Relaxed structures from a DFT study of randomly placed P atoms on W sites in W (Im-3m); 12.0 per 100 lattice sites

They can include metastable forms, forms that only their symmetry keeps from distorting, and reference structures, such as a clean host or a free molecule. Many lattices were held, and may come from another functional. Learned potentials proposed many of the starting structures, and made any amorphous part.

A periodic cell (24 P and 176 W atoms), relaxed in PBEsol with the lattice free:
200
Lattice="-3.0544 -6.2826 -12.4759 3.1595 -12.4744 6.1664 -13.9886 -1.4699 4.689" pbc="T T T"
W -4.562 -7.769 -10.927
W -6.148 -9.38 -9.373
W -3.032 -9.385 -9.365
W -6.159 -6.219 -9.37
W -3.013 -6.25 -9.341
P -1.419 -14.323 -8.137
W -7.711 -10.936 -7.833
W -4.544 -10.899 -7.781
W -1.446 -10.935 -7.781
W -10.764 -10.829 -7.77
W -13.926 -7.776 -7.82
W -10.798 -7.772 -7.787
W -7.706 -7.782 -7.814
W -4.606 -7.784 -7.824
W -4.609 -4.664 -7.805
W -3.019 -15.495 -6.382
W -6.116 -15.598 -6.329
W -6.18 -12.493 -6.286
W -9.31 -12.435 -6.277
W -6.153 -9.356 -6.261
W -15.458 -9.333 -6.269
P -9.288 -9.322 -6.268
W -2.996 -9.269 -6.283
W -12.401 -6.247 -6.261
W -2.987 -12.422 -6.225
W -12.372 -9.329 -6.241
W -9.297 -6.199 -6.239
W -6.189 -6.223 -6.232
W -3.085 -6.218 -6.241
P -12.462 -12.595 -6.139
W -7.709 -17.122 -4.789
W -4.519 -17.126 -4.785
W -1.44 -17.131 -4.769
W -7.76 -14.107 -4.754
W -10.865 -14.03 -4.781
W -4.574 -13.998 -4.752
W -13.928 -14.05 -4.746
W -1.432 -13.96 -4.692
W -13.895 -10.96 -4.718
W -10.857 -10.909 -4.689
W -7.731 -10.904 -4.712
W -4.581 -10.89 -4.714
W -1.441 -10.814 -4.676
W -13.972 -7.8 -4.705
W -10.844 -7.805 -4.679
W -7.76 -7.819 -4.704
W -4.617 -7.769 -4.688
W -4.623 -4.653 -4.672
W -7.75 -4.649 -4.663
W -1.534 -7.696 -4.626
W -1.563 -4.637 -4.643
P -15.413 -9.493 -3.315
W -9.222 -18.691 -3.202
W -6.125 -18.702 -3.229
P -9.292 -15.643 -3.181
W -6.114 -15.584 -3.203
W -2.996 -15.56 -3.19
W 0.119 -15.629 -3.199
W -12.372 -15.531 -3.201
W -9.283 -12.478 -3.194
W -6.167 -12.468 -3.183
P -3.133 -6.195 -3.196
W -3.017 -12.406 -3.137
P -0.038 -12.445 -3.139
W -9.314 -9.377 -3.106
W -12.417 -9.316 -3.146
W -6.173 -9.336 -3.132
W -3.049 -9.31 -3.133
W -12.431 -6.257 -3.08
W -9.3 -6.279 -3.102
W -6.199 -6.212 -3.108
W -6.177 -3.107 -3.102
W -3.079 -3.044 -3.085
W -12.41 -12.5 -3.05
W -15.471 -6.246 -3.034
W -10.869 -17.179 -1.671
W -7.7 -17.13 -1.662
W -13.962 -16.984 -1.669
W -10.768 -14.083 -1.656
W -13.77 -20.089 -1.634
W -4.56 -17.133 -1.64
W -7.721 -14.052 -1.645
W -4.575 -14.011 -1.637
W -1.425 -13.983 -1.624
W -7.72 -10.923 -1.576
W -4.62 -10.892 -1.592
W -1.459 -10.843 -1.624
W -4.623 -7.764 -1.558
W -1.626 -7.68 -1.557
W -7.767 -4.67 -1.565
W -4.587 -4.671 -1.555
P -14.007 -13.878 -1.54
W -10.851 -10.97 -1.545
W -13.921 -10.73 -1.514
W -10.888 -7.833 -1.51
W -7.755 -7.803 -1.548
W -10.844 -4.682 -1.547
W -1.575 -4.671 -1.54
W -13.962 -4.622 -1.533
P -1.398 -1.486 -1.486
P -13.953 -7.622 -1.366
P -12.453 -18.464 -0.184
W -9.262 -15.629 -0.053
W -6.13 -15.59 -0.085
W -3.011 -15.564 -0.058
W 0.083 -15.578 -0.073
W -12.383 -15.507 -0.107
W -3.033 -12.442 -0.069
W 0.03 -9.267 -0.111
W -12.496 -12.616 -0.044
W -9.276 -12.515 -0.035
W -6.146 -12.48 -0.039
P -12.09 -9.58 0.046
W -9.286 -9.387 0.014
W -6.175 -9.325 0.014
W -3.063 -9.338 -0.016
W -9.319 -6.261 0.047
W -12.435 -6.164 0.036
W -6.197 -6.223 -0.017
W -0.029 -6.202 -0.006
W -9.28 -3.143 0.027
W -6.185 -3.099 -0.003
W -0.004 -3.108 -0.006
W -3.07 -3.036 -0.021
P -0.068 -12.37 0.066
P -3.189 -6.181 0.094
W -10.852 -17.195 1.463
W -7.696 -17.16 1.518
W -10.81 -14.086 1.499
W -7.677 -14.067 1.514
W -4.574 -14.013 1.513
W -1.443 -13.969 1.498
W 1.627 -14.018 1.46
W -7.716 -10.931 1.539
W -4.581 -10.889 1.537
W -1.5 -10.908 1.522
W -1.524 -7.767 1.516
W -7.764 -1.511 1.542
W -4.632 -1.511 1.535
W -10.844 -11.029 1.59
W -13.789 -10.608 1.593
W -10.982 -7.894 1.551
W -7.763 -7.788 1.596
W -14.003 -7.678 1.598
W -4.626 -7.721 1.598
W -10.821 -4.682 1.619
W -7.725 -4.717 1.618
W -4.621 -4.661 1.558
W -1.538 -4.663 1.571
W -13.991 -4.574 1.592
W -12.338 -15.605 3.046
P -3.058 -12.412 3.035
W 0.036 -9.38 3.004
P -6.123 -6.221 3.042
W -9.236 -15.618 3.053
P -6.117 -15.582 3.063
W -12.495 -12.603 3.054
W -9.196 -12.531 3.081
W -6.123 -12.456 3.069
W 0.148 -12.483 3.092
W -9.318 -9.428 3.108
W -6.218 -9.371 3.11
W -3.07 -9.257 3.112
W -12.444 -6.161 3.129
W -12.396 -3.076 3.138
W -6.185 -3.057 3.103
W -9.299 -3.037 3.127
P -12.58 -9.02 3.199
W 0.064 -6.356 3.183
W -2.989 -6.229 3.191
P -9.196 -5.935 3.247
P -10.774 -11.132 4.496
W -10.794 -14.052 4.599
W -7.651 -14.029 4.634
W -4.586 -14.018 4.612
W -1.52 -13.968 4.588
W -4.618 -10.882 4.641
W -1.494 -10.907 4.566
W 1.606 -10.863 4.611
W -10.861 -7.707 4.618
W -4.779 -7.746 4.648
W -7.874 -7.604 4.569
W -7.652 -10.914 4.684
P -1.542 -7.735 4.715
W -10.799 -4.691 4.699
W -12.353 -12.386 6.1
W -9.291 -12.432 6.114
W 0.064 -12.443 6.139
W -9.323 -9.403 6.117
W -12.348 -9.298 6.134
P -6.262 -9.199 6.14
W -9.224 -15.547 6.195
P -6.143 -12.476 6.217
W -3.056 -12.428 6.165
W -12.451 -6.174 6.239
W -7.683 -13.971 7.698
W -10.789 -10.884 7.729
W -7.654 -10.805 7.66
W -10.804 -13.933 7.757
P -9.104 -12.479 9.131

A periodic cell (24 P and 176 W atoms), relaxed in PBEsol with the lattice free:
200
Lattice="0.0117 -6.2335 -12.4758 -12.4506 -6.1888 3.1082 -6.2801 12.4767 -6.237" pbc="T T T"
P -7.822 4.712 -17.145
W -12.507 0.047 -15.55
W -9.408 -0.002 -15.555
W -6.255 0.029 -15.571
W -3.153 -0.026 -15.575
W -15.61 0.077 -15.613
W -12.465 3.136 -15.613
W -9.373 3.137 -15.627
W -6.298 3.144 -15.572
W -6.296 6.215 -15.64
W -14.069 1.628 -14.051
W -7.826 -1.573 -14.036
W -4.712 -1.574 -14.038
W -17.148 -1.508 -14.021
W -14.07 -1.504 -14.013
W -10.939 -1.542 -13.981
W -17.189 1.638 -14.036
W -10.914 1.588 -14.027
W -7.838 1.563 -14.019
W -4.695 1.59 -14.014
W -10.928 4.667 -14.03
W -7.819 4.663 -13.966
W -4.716 4.704 -14.002
W -0.008 -6.213 -12.463
P -6.359 -6.084 -12.522
W -3.162 -3.152 -12.487
W -9.362 -3.13 -12.454
W -6.27 -3.127 -12.542
W -6.27 -0.012 -12.462
W -15.619 0.083 -12.473
P -9.343 3.066 -12.474
W -6.252 3.109 -12.45
W -15.619 3.184 -12.475
W -12.515 3.158 -12.493
P -6.147 6.252 -12.483
W -12.482 -6.188 -12.442
W -12.51 -3.078 -12.443
P -15.707 -3.037 -12.381
W -12.498 0.048 -12.449
W -9.359 -0.02 -12.445
W -3.139 -0.016 -12.448
W -9.354 6.195 -12.423
W -4.74 -4.747 -11.053
W -7.806 -4.686 -10.959
W -10.925 4.69 -10.954
W -7.824 -7.816 -10.893
W -4.671 -7.783 -10.935
W -14.042 -7.749 -10.88
W -1.614 -4.652 -10.897
W -14.078 -4.608 -10.925
W -10.949 -4.625 -10.881
W -10.918 -1.569 -10.866
W -4.749 -1.597 -10.935
W -1.634 -1.634 -10.864
W -14.075 -1.518 -10.918
W -4.672 1.549 -10.906
W -17.188 1.619 -10.902
W -14.053 1.616 -10.912
W -10.923 1.587 -10.908
W -7.809 1.556 -10.917
W -7.783 4.665 -10.904
W -4.695 4.688 -10.915
W -14.037 4.766 -10.937
W -7.783 7.776 -10.926
W -10.908 -7.782 -10.84
W -7.756 -1.667 -10.761
P -6.165 -3.301 -9.506
P -9.41 -3.139 -9.472
W -3.109 -6.266 -9.383
W -9.364 -6.21 -9.368
W -6.24 -6.243 -9.357
W -6.226 0.06 -9.359
W -9.37 3.143 -9.359
W -15.583 3.207 -9.364
W -12.462 3.186 -9.38
W -9.408 6.226 -9.367
W -6.264 9.361 -9.368
W -12.483 -9.303 -9.348
P -9.337 -9.273 -9.291
W -12.504 -6.161 -9.318
W -15.584 -3.067 -9.296
W -12.616 -3.069 -9.266
W -3.135 -0.067 -9.322
W -12.492 0.024 -9.336
W -9.341 0.032 -9.328
W -15.566 0.055 -9.34
W -6.262 3.142 -9.34
W -12.531 6.184 -9.287
W -6.255 6.243 -9.34
W -3.393 -3.178 -9.235
P -10.938 4.532 -8
W -7.88 -4.564 -7.913
W -10.928 -7.736 -7.792
W -7.791 -7.744 -7.801
W -1.496 -4.75 -7.784
W -10.852 -4.569 -7.812
W -10.861 -1.523 -7.79
P -1.502 -1.533 -7.793
P -4.682 -1.249 -7.823
W -17.135 1.63 -7.815
W -10.907 1.582 -7.765
W -4.694 1.559 -7.777
W -14.002 1.692 -7.81
W -7.854 1.669 -7.78
W -4.681 4.688 -7.807
W -17.161 4.767 -7.818
P -14.103 4.785 -7.768
W -7.837 4.753 -7.759
W -10.953 7.801 -7.8
W -7.826 7.824 -7.77
P -4.349 -5.013 -7.741
P -14.075 -4.767 -7.727
P -14.008 -1.46 -7.717
W -7.712 -1.395 -7.653
W -5.744 -3.263 -6.892
W -6.174 -6.152 -6.288
W -9.297 -6.141 -6.255
W -2.95 -3.192 -6.272
W -15.575 -3.078 -6.265
W -12.445 -3.058 -6.266
W -3.054 -0.048 -6.28
W -15.567 0.054 -6.259
W -12.465 0.057 -6.251
W -12.395 3.311 -6.263
W -15.595 6.3 -6.293
W -12.62 6.307 -6.286
W -12.499 -9.302 -6.212
W -12.475 -6.186 -6.244
W -9.285 -3.013 -6.185
W -9.309 0.044 -6.15
P -6.498 0.401 -6.195
W -3.143 3.104 -6.231
W -15.6 3.213 -6.242
W -9.431 3.21 -6.222
W -6.258 3.174 -6.239
W -6.225 6.252 -6.225
P -9.185 6.416 -6.233
W -9.396 9.402 -6.223
W -6.272 9.39 -6.212
P -7.14 -2.028 -5.221
W -4.599 -1.671 -4.89
W -10.856 -7.721 -4.697
W -13.994 -4.599 -4.707
W -10.875 -4.632 -4.703
W -1.516 -1.552 -4.666
W -14.022 -1.525 -4.7
W -10.9 -1.522 -4.707
W -4.757 1.501 -4.729
W -17.144 1.638 -4.684
W -14.028 1.634 -4.714
W -10.916 1.574 -4.661
W -14.055 4.748 -4.674
W -7.813 4.733 -4.66
W -4.708 4.657 -4.663
W -17.167 4.75 -4.683
W -10.915 7.731 -4.75
W -7.836 7.793 -4.678
W -14.079 7.857 -4.716
W -4.673 -4.649 -4.64
W -7.668 -4.505 -4.649
W -7.854 1.68 -4.612
W -4.704 7.847 -4.642
P -11.15 4.741 -4.546
W -6.361 -0.345 -3.376
P -9.393 -3.083 -3.303
W -3.184 -0.01 -3.161
W -12.417 -9.251 -3.144
W -12.443 -6.171 -3.143
W -9.282 -6.164 -3.13
W -3.088 -3.111 -3.14
W -12.436 -3.03 -3.092
W -9.375 -0.088 -3.058
W -15.605 0.067 -3.113
W -12.524 0.071 -3.112
P -6.285 3.085 -3.121
W -3.152 3.093 -3.126
W -15.59 3.186 -3.132
W -12.494 3.17 -3.118
W -9.454 3.185 -3.116
P -6.047 -3.247 -3.023
W -7.879 -4.298 -1.674
W -7.792 1.533 -1.661
W -14.008 -4.626 -1.585
W -10.81 -4.579 -1.593
W -4.683 -1.573 -1.609
W -14.05 -1.523 -1.569
W -1.539 -1.546 -1.601
P -11.149 -1.293 -1.55
W -4.751 1.504 -1.628
W -10.914 1.584 -1.554
W -1.584 1.552 -1.573
W -14.057 1.61 -1.538
W -7.682 -1.481 -1.435
W -12.429 -6.149 -0.012
W -6.172 -3.078 0.04
W -12.479 -3.033 -0.017
W -9.433 -0.021 0.008
W -3.106 -0.042 -0.032
P -9.261 -3.215 0.104
W -10.875 -4.588 1.547

A periodic cell (24 P and 176 W atoms), relaxed in PBEsol with the lattice free:
200
Lattice="0.044 12.5049 6.3094 0.0024 6.1746 -12.4632 -15.5946 -0.0456 -0.0196" pbc="T T T"
W -9.274 6.182 -12.456
W -6.276 6.152 -12.441
W -10.996 7.659 -10.963
P -7.862 7.643 -10.871
W -1.632 7.74 -10.89
W -4.795 7.793 -10.918
P -13.986 7.847 -10.717
W -15.576 6.183 -9.377
W -9.355 6.215 -9.387
W -6.276 6.166 -9.368
W -15.577 9.281 -9.366
W -3.184 9.348 -9.351
W -12.506 6.207 -9.318
W -3.147 6.206 -9.336
W -9.443 9.18 -9.333
W -12.416 9.296 -9.271
W -6.132 12.347 -9.253
W -3.128 12.392 -9.317
P -5.931 9.623 -9.174
P -1.548 13.816 -7.868
W -14.055 13.969 -7.874
W -14.033 4.625 -7.784
W -7.795 4.622 -7.785
W -10.91 4.681 -7.818
W -4.678 4.658 -7.775
W -14.045 7.748 -7.774
P -10.909 7.754 -7.79
W -7.784 7.751 -7.783
W -4.733 7.776 -7.817
W -1.573 7.808 -7.819
W -7.821 10.797 -7.847
W -14.005 10.873 -7.769
W -1.518 10.894 -7.777
W -10.845 11.044 -7.796
W -10.858 13.921 -7.844
W -1.534 4.676 -7.746
W -4.601 14.027 -7.704
P -7.786 14.065 -7.605
P -4.461 11.162 -7.531
P -12.556 12.415 -6.392
W -9.39 3.072 -6.266
W -9.372 9.339 -6.257
W -3.148 9.412 -6.264
P -15.584 3.121 -6.245
W -6.194 3.065 -6.203
W -12.474 6.202 -6.231
W -9.333 6.221 -6.243
W -6.229 6.206 -6.228
W -3.083 6.255 -6.22
W -0.036 6.297 -6.182
W -12.432 9.307 -6.248
W -6.216 9.337 -6.228
W 0.017 9.355 -6.21
W -6.195 12.44 -6.228
W -9.235 12.49 -6.18
W -3.022 12.506 -6.165
W -0.014 12.509 -6.224
W -9.357 15.551 -6.158
W -6.216 15.553 -6.207
W -15.448 15.44 -6.056
W -15.531 18.602 -6.128
W -3.097 18.66 -6.143
W -12.451 15.044 -5.974
P -2.966 15.645 -5.942
P -1.572 8.016 -4.854
W -14.038 4.61 -4.705
W -10.91 4.624 -4.687
W -7.796 4.633 -4.696
W -1.528 4.575 -4.678
W -4.633 4.709 -4.653
W -14.005 7.759 -4.669
W -10.896 7.762 -4.671
W -7.772 7.783 -4.68
W -4.649 7.752 -4.658
W -13.996 10.897 -4.701
W -10.921 10.908 -4.723
W -7.767 10.891 -4.659
W -10.954 17.159 -4.663
W -4.666 10.908 -4.621
W -1.532 10.924 -4.625
W -7.724 14.011 -4.621
W -4.618 14.044 -4.621
W -1.537 14.036 -4.563
P -10.592 14.099 -4.561
W -13.927 17.057 -4.614
W -7.776 17.082 -4.598
W -4.627 17.108 -4.595
W -1.495 17.149 -4.562
P -14.093 14.069 -4.302
W -6.19 3.09 -3.193
P -2.915 5.968 -3.163
W -15.577 2.988 -3.109
W -12.48 3.048 -3.129
W -3.105 3.029 -3.124
W -9.354 3.054 -3.116
W -12.477 6.17 -3.115
W -9.341 6.18 -3.104
W -6.233 6.221 -3.097
W -0.018 6.21 -3.123
W -12.452 9.316 -3.116
W -9.35 9.336 -3.123
W -6.227 9.326 -3.08
W -3.11 9.307 -3.136
W 0.001 9.345 -3.109
W -6.194 12.447 -3.054
W -12.466 12.488 -3.065
W -9.374 12.476 -3.109
W -9.347 15.572 -3.052
W -3.091 12.454 -3.023
W 0.02 12.478 -3.041
W -12.372 15.505 -2.984
W -6.196 15.571 -3.04
W -3.065 15.599 -2.995
W 0.042 15.62 -3.007
W -7.723 1.468 -1.687
W -10.939 1.455 -1.564
W -14.045 4.621 -1.564
W -10.905 4.596 -1.551
W -7.757 4.582 -1.559
W -4.617 4.657 -1.613
W -14.031 7.741 -1.577
W -10.889 7.743 -1.557
W -1.59 7.727 -1.586
P -4.759 7.777 -1.606
W -14.009 10.873 -1.565
W -14.026 1.444 -1.546
W -4.716 1.525 -1.548
W -1.564 1.478 -1.527
W -1.539 4.593 -1.534
W -7.78 7.748 -1.531
W -10.902 10.879 -1.549
W -7.773 10.879 -1.52
W -4.632 10.87 -1.458
W -1.59 10.851 -1.464
W -14.045 14.005 -1.456
P -10.904 13.959 -1.473
W -7.784 14.004 -1.518
W -4.664 14.005 -1.491
W -1.514 14.019 -1.444
P -6.067 3.243 -0.206
W -9.369 2.982 -0.009
W -12.497 3.069 0.008
W -3.133 3.086 -0.009
W -0.001 3.068 0.034
W -9.311 6.122 0.027
W -12.462 6.19 0.01
W -6.201 6.232 0.002
W -3.12 6.247 -0.013
W -0.008 6.239 0.001
W -12.456 9.287 0.028
W -9.325 9.288 0.027
W -6.196 9.277 0.04
W 0.01 9.333 -0.016
W -12.455 12.443 0.031
W -9.358 12.435 0.021
W -6.204 12.447 0.08
W 0.009 12.415 0.086
W -3.098 12.474 0.128
W -12.409 15.553 0.061
W -3.094 15.564 0.089
P -3.167 9.59 0.331
W -7.618 4.338 1.521
W -14.031 4.633 1.545
W -4.653 4.693 1.487
W -1.6 7.835 1.529
W -10.893 4.6 1.564
W -1.562 4.688 1.559
W -7.758 7.644 1.625
W -10.845 7.712 1.58
W -14.057 7.775 1.551
W -4.625 7.824 1.632
W -7.8 10.824 1.589
W -13.992 10.85 1.602
W -10.886 10.856 1.583
W -14.006 13.987 1.596
W -10.888 13.993 1.62
W -7.817 14.006 1.578
P -4.47 14.118 1.583
W -1.52 10.852 1.695
W -1.507 13.993 1.661
W -4.735 10.93 1.774
P -9.172 5.869 2.846
P -6.506 12.43 2.936
W -12.497 6.233 3.086
W -0.032 6.264 3.101
W -6.219 9.24 3.221
W -12.412 9.301 3.162
W -9.31 9.298 3.171
P -15.378 9.516 3.157
W -15.549 12.398 3.208
W -12.444 12.419 3.157
W -9.353 12.424 3.17
W -3.068 9.282 3.292
W -3.103 12.423 3.265
W -7.734 10.937 4.693
W -13.937 10.81 4.782
W -1.448 10.838 4.828
W -10.894 10.856 4.778
P -4.859 11.09 4.755
P -12.4 12.263 6.102
